Relaxed crystal structures

Na3Fe(BO3)2 (P21/c), relaxed in r2SCAN+U:
{"group": "P2_1/c", "cell": {"a": 5.478, "b": 9.214, "c": 11.231, "beta": 114.64}, "sites": [["Na", "4e", 0.0124, 0.06, 0.1425], ["Na", "4e", 0.0456, 0.6327, 0.8735], ["Na", "4e", 0.4475, 0.041, 0.6204], ["Fe", "4e", 0.5183, 0.7043, 0.6212], ["B", "4e", 0.0374, 0.2, 0.3839], ["B", "4e", 0.4728, 0.1415, 0.1372], ["O", "4e", 0.1011, 0.1646, 0.8523], ["O", "4e", 0.1886, 0.674, 0.0945], ["O", "4e", 0.2211, 0.0929, 0.3937], ["O", "4e", 0.3753, 0.6933, 0.4253], ["O", "4e", 0.3427, 0.2604, 0.6849], ["O", "4e", 0.4364, -0.0049, 0.1523]]}

K3FeAs2O6 (P-3m1), relaxed in r2SCAN+U:
{"group": "P-3m1", "cell": {"a": 5.609, "c": 6.875}, "sites": [["K", "1a", 0, 0, 0], ["K", "2d", "1/3", "2/3", 0.3324], ["Fe", "1b", 0, 0, 0.5], ["As", "2d", "1/3", "2/3", 0.7884], ["O", "6i", 0.1702, 0.8298, 0.6772]]}

K3FeAs2O6 (P-3m1), relaxed in HSE06:
{"group": "P-3m1", "cell": {"a": 5.607, "c": 6.919}, "sites": [["K", "1a", 0, 0, 0], ["K", "2d", "1/3", "2/3", 0.3319], ["Fe", "1b", 0, 0, 0.5], ["As", "2d", "1/3", "2/3", 0.7849], ["O", "6i", 0.1703, 0.8297, 0.6759]]}

Li3Fe(BO3)2 (P21/c), relaxed in r2SCAN+U:
{"group": "P2_1/c", "cell": {"a": 5.127, "b": 8.842, "c": 10.827, "beta": 117.22}, "sites": [["Li", "4e", 0.0093, 0.0185, 0.168], ["Li", "4e", 0.0473, 0.6626, 0.8791], ["Li", "4e", 0.4249, 0.0104, 0.6013], ["Fe", "4e", 0.4698, 0.672, 0.6245], ["B", "4e", 0.0482, 0.1739, 0.3797], ["B", "4e", 0.4678, 0.1628, 0.13], ["O", "4e", 0.1303, 0.1861, 0.8498], ["O", "4e", 0.1901, 0.6675, 0.0926], ["O", "4e", 0.1956, 0.0458, 0.3805], ["O", "4e", 0.3192, 0.6659, 0.4149], ["O", "4e", 0.3502, 0.0267, 0.1422], ["O", "4e", 0.3725, 0.2062, 0.6658]]}

Li3Co2FeO6 (C2/m), relaxed in r2SCAN+U:
{"group": "C2/m", "cell": {"a": 12.416, "b": 2.816, "c": 5.697, "beta": 103.93}, "sites": [["Li", "2a", 0, 0, 0], ["Li", "4i", 0.3314, 0, 0.6662], ["Co", "4i", 0.3328, 0, 0.1652], ["Fe", "2c", 0, 0, 0.5], ["O", "4i", 0.1613, 0, 0.6027], ["O", "4i", 0.1738, 0, 0.0668], ["O", "4i", 0.4922, 0, 0.2635]]}
